Relaxed crystal structures

Ni2BeB2 (Cmmm), relaxed in PBE:
{"group": "Cmmm", "cell": {"a": 2.96, "b": 10.179, "c": 2.714}, "sites": [["Be", "2a", 0, 0, 0], ["Ni", "4j", 0, 0.3651, 0.5], ["B", "4i", 0, 0.2013, 0]]}

Ni4AlB4 (Immm), relaxed in PBE:
{"group": "Immm", "cell": {"a": 2.98, "b": 18.46, "c": 2.881}, "sites": [["Al", "2a", 0, 0, 0], ["Ni", "4g", 0, 0.4147, 0], ["Ni", "4h", 0, 0.2085, 0.5], ["B", "4g", 0, 0.1242, 0], ["B", "4h", 0, 0.3247, 0.5]]}

LiNiB (P6222), relaxed in PBE:
{"group": "P6_222", "cell": {"a": 4.818, "c": 8.871}, "sites": [["Li", "3a", 0, 0, 0], ["Li", "3d", 0.5, 0, 0.5], ["Ni", "6f", 0.5, 0, 0.2115], ["B", "6i", 0.3973, 0.7946, 0]]}

LiNiB (Fddd), relaxed in PBE:
{"group": "Fddd", "origin": 1, "cell": {"a": 4.664, "b": 8.795, "c": 11.295}, "sites": [["Li", "16g", 0, 0, 0.3963], ["Ni", "16g", 0, 0, 0.1671], ["B", "16f", 0, 0.0987, 0]]}
